Relaxed point defects in GaAs (F-43m)

Each is one defect in a periodic cell, named by the atoms that it adds and removes. Nearby atoms may have rearranged, and its site needn't be the most stable one. Unless it was free, the lattice is the bulk crystal's, which may come from another functional.

Ti in place of one Ga atom (As27Ga26Ti, charge +1), relaxed in r2SCAN:
54
Lattice="-8.4997 0 8.4997 0 8.4997 8.4997 -8.4997 8.4997 0" pbc="T T T"
Ga -2.847 2.846 0.004
Ga -5.653 5.657 0.004
Ti -8.501 8.502 0.092
Ga -5.661 2.843 2.827
Ga -2.836 5.659 2.827
Ga -2.866 0.027 2.86
Ga -0.016 2.869 2.86
Ga -8.483 5.633 2.859
Ga -5.63 8.474 2.859
As -4.248 4.251 4.247
As -7.087 7.086 4.253
As -9.909 9.913 4.254
Ga -5.653 0.037 5.648
Ga -8.475 2.842 5.65
Ga -2.847 8.466 5.649
Ga -2.828 2.838 5.653
Ga -11.326 5.675 5.667
Ga -5.668 5.662 5.653
Ga -0.025 5.662 5.651
Ga -8.498 8.499 5.674
Ga -5.673 11.327 5.668
As -7.086 4.26 7.081
As -9.915 7.084 7.082
As -4.266 7.082 7.08
As -12.732 9.919 7.079
As -7.084 9.916 7.082
As -9.912 12.741 7.081
Ga -5.637 2.861 8.457
Ga -2.861 5.64 8.458
Ga -8.499 5.675 8.5
Ga -11.323 8.502 8.498
Ga -5.674 8.5 8.499
Ga -8.499 11.326 8.499
As -9.913 4.255 9.91
As -12.737 7.084 9.91
As -7.085 7.087 9.914
As -9.913 9.915 9.914
As -4.26 9.917 9.911
As -7.084 12.745 9.91
As -12.749 12.751 9.924
As -15.525 9.965 9.954
As -9.973 15.536 9.953
Ga -5.673 5.676 11.326
Ga -8.5 8.501 11.326
Ga -11.327 11.325 11.325
As -9.917 7.082 12.734
As -7.082 9.92 12.733
As -12.737 9.925 12.762
As -9.927 12.738 12.761
As -15.572 12.765 12.763
As -12.762 15.577 12.762
As -9.901 9.889 15.577
As -12.749 12.751 15.562
As -15.598 15.615 15.578

Ti in place of one Ga atom (As27Ga26Ti, charge -1, atomic moments summing to 1.5 μB), relaxed in r2SCAN:
54
Lattice="-8.4997 0 8.4997 0 8.4997 8.4997 -8.4997 8.4997 0" pbc="T T T"
Ti -8.5 8.501 0.033
As -4.249 4.251 4.247
As -7.08 7.081 4.254
As -9.918 9.92 4.254
Ga -5.665 5.666 5.673
Ga -8.499 8.5 5.666
Ga -11.333 11.336 5.673
As -7.082 4.24 7.079
As -9.916 7.083 7.088
As -4.241 7.083 7.08
As -12.757 9.919 7.081
As -7.082 9.918 7.088
As -9.916 12.762 7.08
Ga -8.498 5.655 8.499
Ga -11.342 8.502 8.5
Ga -5.655 8.5 8.5
Ga -14.166 11.333 8.523
Ga -8.499 11.347 8.5
Ga -11.332 14.168 8.523
As -9.917 4.239 9.916
As -12.757 7.082 9.916
As -7.084 7.084 9.914
As -9.914 9.918 9.914
As -4.24 9.919 9.916
As -12.75 12.751 9.914
As -7.08 12.763 9.916
As -15.548 9.949 9.96
As -9.951 15.551 9.96
Ga -11.329 5.668 11.322
Ga -14.162 8.518 11.345
Ga -8.499 8.502 11.339
Ga -16.98 11.336 11.345
Ga -11.335 11.336 11.334
Ga -5.667 11.333 11.322
Ga -14.165 14.165 11.335
Ga -8.518 14.164 11.344
Ga -11.335 16.982 11.345
As -9.919 7.08 12.748
As -7.078 9.923 12.748
As -12.748 9.918 12.752
As -15.581 12.751 12.751
As -9.918 12.75 12.75
As -12.751 15.583 12.752
Ga -11.335 8.52 14.159
Ga -14.164 11.335 14.164
Ga -8.521 11.337 14.156
Ga -16.978 14.165 14.157
Ga -11.334 14.166 14.164
Ga -14.162 16.982 14.158
As -9.94 9.942 15.54
As -15.557 15.561 15.541
As -12.749 12.751 15.578
Ga -11.333 11.333 16.969
Ga -14.164 14.169 16.969

Ti in place of one Ga atom (As27Ga26Ti, charge -3), relaxed in r2SCAN:
54
Lattice="-8.4997 0 8.4997 0 8.4997 8.4997 -8.4997 8.4997 0" pbc="T T T"
Ga -2.851 2.855 0.051
Ga -5.638 2.813 2.847
Ga -8.51 5.721 2.845
Ga -11.217 8.414 2.828
Ga -5.731 8.525 2.851
Ga -8.466 11.293 2.853
As -4.234 4.249 4.278
As -7.037 7.045 4.31
As -9.916 9.931 4.286
Ga -8.507 2.904 5.634
Ga -2.885 8.521 5.649
Ga -8.476 8.501 5.674
Ga -11.319 11.344 5.729
Ga -5.619 5.65 5.764
As -7.068 4.214 7.117
As -9.921 7.088 7.094
As -4.167 7.067 7.134
As -12.786 9.936 7.098
As -7.052 9.919 7.109
As -9.9 12.787 7.109
Ga -8.495 5.656 8.499
Ga -11.358 8.514 8.501
Ga -5.615 8.495 8.512
Ga -8.476 11.359 8.512
Ga -5.679 14.161 8.486
Ga -14.26 11.232 8.664
Ga -11.159 14.274 8.689
As -12.738 12.763 9.829
As -9.905 4.248 9.95
As -12.782 7.099 9.928
As -7.069 7.081 9.923
As -15.759 9.744 9.911
As -9.921 9.935 9.919
As -9.625 15.783 9.865
As -4.199 9.887 9.963
As -7.066 12.766 9.956
Ga -11.34 5.683 11.337
Ga -8.493 8.514 11.337
Ga -11.365 11.379 11.323
Ga -14.117 14.136 11.326
As -12.766 9.935 12.714
As -15.546 12.747 12.735
As -9.937 12.787 12.714
As -12.745 15.578 12.735
As -9.914 7.094 12.762
As -7.075 9.923 12.772
Ga -14.134 11.349 14.183
Ga -16.97 14.142 14.159
Ga -11.346 14.157 14.17
Ga -14.148 16.954 14.184
As -10.086 10.111 15.443
As -12.742 12.764 15.612
As -15.576 15.538 15.582
Ti -8.581 8.631 16.706

Ti in place of one Ga atom (As27Ga26Ti, charge -2, atomic moments summing to 2.1 μB), relaxed in r2SCAN:
54
Lattice="-8.4997 0 8.4997 0 8.4997 8.4997 -8.4997 8.4997 0" pbc="T T T"
As -7.081 7.081 4.245
As -9.917 9.921 4.245
As -4.249 4.251 4.252
Ga -5.668 5.673 5.676
Ga -8.499 8.501 5.661
Ga -11.33 11.329 5.676
As -7.078 4.241 7.084
As -9.919 7.082 7.089
As -4.235 7.08 7.085
As -12.763 9.922 7.085
As -7.079 9.92 7.089
As -9.92 12.761 7.084
Ga -8.501 5.652 8.503
Ga -11.35 8.499 8.503
Ga -5.648 8.503 8.503
Ga -14.189 11.314 8.549
Ga -8.497 11.349 8.503
Ga -11.309 14.187 8.549
As -9.912 4.235 9.928
As -12.769 7.088 9.927
As -7.08 7.083 9.919
As -15.612 9.893 9.908
As -9.919 9.919 9.919
As -4.229 9.914 9.927
As -12.749 12.751 9.906
As -7.086 12.767 9.928
As -9.885 15.608 9.908
Ga -11.329 5.674 11.326
Ga -14.193 8.542 11.331
Ga -8.499 8.501 11.345
Ga -16.957 11.315 11.334
Ga -11.342 11.342 11.346
Ga -5.669 11.328 11.326
Ga -14.156 14.16 11.346
Ga -8.541 14.186 11.334
Ga -11.305 16.959 11.33
As -12.754 9.922 12.747
As -15.571 12.748 12.749
As -9.926 12.754 12.75
As -12.744 15.579 12.747
As -9.919 7.081 12.763
As -7.079 9.921 12.763
Ga -11.345 8.536 14.163
Ga -14.152 11.348 14.173
Ga -8.531 11.349 14.163
Ga -16.967 14.152 14.163
Ga -11.346 14.154 14.173
Ga -14.153 16.965 14.163
As -9.97 9.978 15.541
As -15.528 15.523 15.541
As -12.749 12.751 15.601
Ti -8.499 8.501 16.908
Ga -11.33 11.338 16.989
Ga -14.167 14.163 16.988

Ti in place of one Ga atom (As27Ga26Ti, atomic moments summing to 0.8 μB), loosely relaxed in r2SCAN:
54
Lattice="-8.4997 0 8.4997 0 8.4997 8.4997 -8.4997 8.4997 0" pbc="T T T"
Ti -8.492 8.496 0.089
Ga -8.493 5.655 2.837
As -4.244 4.248 4.239
As -7.077 7.084 4.244
As -9.912 9.912 4.243
Ga -5.663 0.005 5.657
Ga -2.825 2.835 5.653
Ga -11.326 5.67 5.661
Ga -5.664 5.661 5.654
Ga -8.495 8.498 5.661
Ga -5.664 11.327 5.662
As -7.079 4.248 7.075
As -9.91 7.083 7.077
As -4.253 7.081 7.072
As -12.737 9.916 7.072
As -7.081 9.915 7.079
As -9.912 12.749 7.075
Ga -5.638 2.85 8.482
Ga -2.854 5.648 8.482
Ga -8.495 5.663 8.492
Ga -11.325 8.502 8.493
Ga -5.665 8.496 8.494
Ga -8.496 11.335 8.493
As -9.91 4.241 9.904
As -12.732 7.076 9.907
As -7.084 7.082 9.91
As -9.908 9.917 9.91
As -4.255 9.92 9.908
As -12.746 12.749 9.92
As -7.078 12.754 9.904
As -15.493 9.952 9.962
As -9.995 15.543 9.962
Ga -8.494 2.842 11.337
Ga -11.321 5.659 11.322
Ga -5.671 5.668 11.327
Ga -8.496 8.5 11.328
Ga -11.322 11.33 11.328
Ga -5.666 11.337 11.322
Ga -14.118 8.491 11.356
Ga -2.87 8.504 11.355
As -9.91 7.077 12.741
As -7.08 9.92 12.74
As -12.727 9.92 12.76
As -9.913 12.748 12.751
As -15.576 12.75 12.753
As -12.764 15.576 12.76
Ga -8.495 5.663 14.157
Ga -11.327 8.493 14.157
Ga -8.496 11.334 14.156
As -9.919 9.91 15.567
As -12.743 12.747 15.564
As -15.565 15.583 15.567
Ga -11.338 11.334 16.977
Ga -14.148 14.16 16.978
